Relaxed structures from a DFT study of MoBr2 adsorbed on Si-terminated Mo3Si(110)

They can include metastable forms and reference structures, such as a clean host or a free molecule. Learned potentials proposed many of the starting structures, and made any amorphous part.

A slab (Br2Mo49Si24), relaxed in rev-vdW-DF2 with the first 32 atoms held:
75
Lattice="11.9807 0 0 -3.9936 11.2955 0 0 0 22.5" pbc="T T F"
Si 5.99 0 6
Si 9.984 1.412 6
Si 1.997 2.824 6
Si 5.99 4.236 6
Si -1.997 5.648 6
Si 1.997 7.06 6
Si 5.99 8.472 6
Si -1.997 9.884 6
Mo 0.499 0.706 6.865
Mo 3.494 0.706 6.865
Mo -0.499 3.53 6.865
Mo 8.486 3.53 6.865
Mo 4.493 6.354 6.865
Mo 7.488 6.354 6.865
Mo 0.499 9.178 6.865
Mo 3.494 9.178 6.865
Mo 7.987 0.706 7.729
Mo 5.99 2.118 7.729
Mo 3.994 3.53 7.729
Mo 1.997 4.942 7.729
Mo 0 6.354 7.729
Mo -1.997 7.766 7.729
Mo 7.987 9.178 7.729
Mo 5.99 10.589 7.729
Mo 1.498 2.118 8.594
Mo 10.483 2.118 8.594
Mo 6.489 4.942 8.594
Mo 9.485 4.942 8.594
Mo 2.496 7.766 8.594
Mo 5.491 7.766 8.594
Mo -1.498 10.589 8.594
Mo 1.498 10.589 8.594
Si 3.968 1.401 9.449
Si 8.013 2.835 9.449
Si -0.01 4.25 9.449
Si 3.995 5.661 9.438
Si 7.981 7.05 9.441
Si 0.006 8.481 9.441
Si 3.992 9.871 9.438
Si -3.983 11.282 9.449
Mo 9.465 0.62 10.332
Mo 6.547 0.788 10.305
Mo 5.433 3.448 10.305
Mo 2.517 3.616 10.332
Mo 1.434 6.266 10.329
Mo -1.416 6.42 10.323
Mo -2.578 9.111 10.323
Mo 6.553 9.266 10.329
Mo 0 2.119 11.055
Mo 1.975 0.688 11.201
Mo 10.005 3.548 11.201
Mo 7.985 4.938 11.159
Mo 5.995 6.365 11.156
Mo 3.993 7.766 11.165
Mo 1.992 9.166 11.156
Mo 0.002 10.594 11.159
Mo 4.486 2.058 12.098
Mo 7.494 2.178 12.098
Mo 3.567 5.048 12.07
Mo 8.424 7.701 12.099
Mo -0.438 7.83 12.099
Mo 4.419 10.484 12.07
Mo 0.372 4.78 12.263
Mo 7.615 10.752 12.263
Si 6.035 0.05 12.685
Si 9.807 1.344 12.724
Si 2.173 2.892 12.724
Si 5.945 4.186 12.685
Si -1.987 5.756 12.69
Si 1.932 6.956 12.703
Si 6.054 8.575 12.703
Si -2.007 9.776 12.69
Mo 0 2.116 13.562
Br -0.007 4.274 14.946
Br 7.992 11.255 14.946

A slab (Br2Mo49Si24), relaxed in rev-vdW-DF2 with the first 32 atoms held:
75
Lattice="11.9807 0 0 -3.9936 11.2955 0 0 0 22.5" pbc="T T F"
Si 5.99 0 6
Si 9.984 1.412 6
Si 1.997 2.824 6
Si 5.99 4.236 6
Si -1.997 5.648 6
Si 1.997 7.06 6
Si 5.99 8.472 6
Si -1.997 9.884 6
Mo 0.499 0.706 6.865
Mo 3.494 0.706 6.865
Mo -0.499 3.53 6.865
Mo 8.486 3.53 6.865
Mo 4.493 6.354 6.865
Mo 7.488 6.354 6.865
Mo 0.499 9.178 6.865
Mo 3.494 9.178 6.865
Mo 7.987 0.706 7.729
Mo 5.99 2.118 7.729
Mo 3.994 3.53 7.729
Mo 1.997 4.942 7.729
Mo 0 6.354 7.729
Mo -1.997 7.766 7.729
Mo 7.987 9.178 7.729
Mo 5.99 10.589 7.729
Mo 1.498 2.118 8.594
Mo 10.483 2.118 8.594
Mo 6.489 4.942 8.594
Mo 9.485 4.942 8.594
Mo 2.496 7.766 8.594
Mo 5.491 7.766 8.594
Mo -1.498 10.589 8.594
Mo 1.498 10.589 8.594
Si 0.006 0.019 9.441
Si 3.978 1.406 9.445
Si 8.007 2.844 9.444
Si -0.001 4.229 9.428
Si 4.01 5.66 9.44
Si 7.982 7.058 9.427
Si 3.997 9.868 9.442
Si -0.001 8.472 9.451
Mo 6.518 0.746 10.262
Mo 5.472 3.445 10.338
Mo 2.57 3.62 10.315
Mo 1.448 6.263 10.322
Mo -2.564 9.101 10.325
Mo 6.551 9.269 10.315
Mo 9.413 0.656 10.352
Mo -1.447 6.428 10.359
Mo 10.024 3.549 11.126
Mo 7.979 4.981 11.123
Mo 2.004 0.703 11.164
Mo 0.026 2.133 11.151
Mo 5.999 6.366 11.158
Mo 3.99 7.763 11.164
Mo 1.992 9.161 11.163
Mo -0.015 10.575 11.168
Mo 4.495 2.079 12.093
Mo 7.549 2.211 12.083
Mo 0.469 4.871 12.102
Mo 3.587 4.995 12.107
Mo 8.43 7.718 12.101
Mo -0.458 7.827 12.118
Mo 4.434 10.543 12.084
Mo 7.508 10.689 12.12
Si 6.033 0.066 12.68
Si 2.072 2.889 12.69
Si 1.961 6.979 12.695
Si 6.029 8.558 12.688
Si -2.063 9.824 12.701
Si 9.957 1.438 12.758
Si 6.034 4.226 12.807
Si -1.982 5.671 12.76
Mo 8.74 3.668 13.656
Br 6.811 4.728 15.147
Br 10.015 3.048 15.705

A slab (Br2Mo49Si24), relaxed in rev-vdW-DF2 with the first 32 atoms held:
75
Lattice="11.9807 0 0 -3.9936 11.2955 0 0 0 22.5" pbc="T T F"
Si 5.99 0 6
Si 9.984 1.412 6
Si 1.997 2.824 6
Si 5.99 4.236 6
Si -1.997 5.648 6
Si 1.997 7.06 6
Si 5.99 8.472 6
Si -1.997 9.884 6
Mo 0.499 0.706 6.865
Mo 3.494 0.706 6.865
Mo -0.499 3.53 6.865
Mo 8.486 3.53 6.865
Mo 4.493 6.354 6.865
Mo 7.488 6.354 6.865
Mo 0.499 9.178 6.865
Mo 3.494 9.178 6.865
Mo 7.987 0.706 7.729
Mo 5.99 2.118 7.729
Mo 3.994 3.53 7.729
Mo 1.997 4.942 7.729
Mo 0 6.354 7.729
Mo -1.997 7.766 7.729
Mo 7.987 9.178 7.729
Mo 5.99 10.589 7.729
Mo 1.498 2.118 8.594
Mo 10.483 2.118 8.594
Mo 6.489 4.942 8.594
Mo 9.485 4.942 8.594
Mo 2.496 7.766 8.594
Mo 5.491 7.766 8.594
Mo -1.498 10.589 8.594
Mo 1.498 10.589 8.594
Si 3.997 1.396 9.442
Si 7.993 2.843 9.441
Si -0.015 4.23 9.445
Si 4.013 5.668 9.444
Si 7.986 7.052 9.428
Si 0.016 8.485 9.44
Si 3.988 9.882 9.427
Si -0.001 0 9.45
Mo 9.417 0.63 10.325
Mo 6.551 0.797 10.315
Mo 2.524 3.57 10.262
Mo 1.479 6.27 10.339
Mo -1.424 6.444 10.315
Mo -2.546 9.087 10.322
Mo 5.419 3.48 10.353
Mo 6.54 9.251 10.359
Mo 6.03 6.373 11.126
Mo 3.985 7.805 11.122
Mo 1.991 0.69 11.162
Mo -0.015 2.103 11.168
Mo 9.991 3.527 11.164
Mo 8.014 4.957 11.151
Mo 2.006 9.19 11.158
Mo -0.003 10.587 11.164
Mo 4.434 2.071 12.083
Mo 7.508 2.216 12.12
Mo 0.503 4.904 12.094
Mo 3.556 5.034 12.081
Mo 8.456 7.695 12.102
Mo -0.406 7.819 12.107
Mo 4.437 10.542 12.1
Mo 7.529 10.65 12.119
Si 6.029 0.086 12.688
Si 9.918 1.352 12.701
Si 2.039 2.89 12.681
Si -1.922 5.713 12.69
Si -2.032 9.802 12.695
Si 5.964 4.261 12.759
Si 2.041 7.05 12.81
Si 6.004 8.494 12.76
Mo 4.744 6.49 13.654
Br 2.81 7.55 15.148
Br 6.005 5.866 15.711

A slab (Br2Mo49Si24), relaxed in rev-vdW-DF2 with the first 32 atoms held:
75
Lattice="11.9807 0 0 -3.9936 11.2955 0 0 0 22.5" pbc="T T F"
Si 5.99 0 6
Si 9.984 1.412 6
Si 1.997 2.824 6
Si 5.99 4.236 6
Si -1.997 5.648 6
Si 1.997 7.06 6
Si 5.99 8.472 6
Si -1.997 9.884 6
Mo 0.499 0.706 6.865
Mo 3.494 0.706 6.865
Mo -0.499 3.53 6.865
Mo 8.486 3.53 6.865
Mo 4.493 6.354 6.865
Mo 7.488 6.354 6.865
Mo 0.499 9.178 6.865
Mo 3.494 9.178 6.865
Mo 7.987 0.706 7.729
Mo 5.99 2.118 7.729
Mo 3.994 3.53 7.729
Mo 1.997 4.942 7.729
Mo 0 6.354 7.729
Mo -1.997 7.766 7.729
Mo 7.987 9.178 7.729
Mo 5.99 10.589 7.729
Mo 1.498 2.118 8.594
Mo 10.483 2.118 8.594
Mo 6.489 4.942 8.594
Mo 9.485 4.942 8.594
Mo 2.496 7.766 8.594
Mo 5.491 7.766 8.594
Mo -1.498 10.589 8.594
Mo 1.498 10.589 8.594
Si 11.964 0.005 9.449
Si 4.01 1.407 9.449
Si 7.994 2.833 9.441
Si -0.002 4.208 9.449
Si 4.005 5.654 9.438
Si 7.975 7.054 9.438
Si 0.002 8.5 9.449
Si 3.987 9.875 9.441
Mo 9.449 0.607 10.323
Mo 6.525 0.805 10.323
Mo 5.429 3.441 10.329
Mo 2.571 3.578 10.332
Mo 1.439 6.272 10.305
Mo -1.439 6.436 10.305
Mo -2.571 9.13 10.332
Mo 6.551 9.267 10.329
Mo 1.997 0.706 11.054
Mo -0.01 2.091 11.202
Mo 9.987 3.533 11.158
Mo 7.978 4.934 11.156
Mo 5.99 6.354 11.165
Mo 4.003 7.774 11.156
Mo 1.994 9.175 11.159
Mo 0.01 10.616 11.202
Mo 7.529 2.198 12.099
Mo 0.445 4.916 12.098
Mo 3.57 5.046 12.07
Mo 8.411 7.661 12.07
Mo -0.445 7.792 12.098
Mo 4.452 10.51 12.099
Mo 4.382 1.944 12.265
Mo 7.598 10.764 12.263
Si 6.089 0.045 12.69
Si 9.885 1.367 12.69
Si 2.003 3.014 12.725
Si 5.915 4.141 12.703
Si -1.964 5.707 12.685
Si 1.964 7.001 12.685
Si 6.066 8.567 12.703
Si -2.003 9.694 12.724
Mo 1.998 0.706 13.56
Br 4.034 1.421 14.945
Br 7.948 11.289 14.946
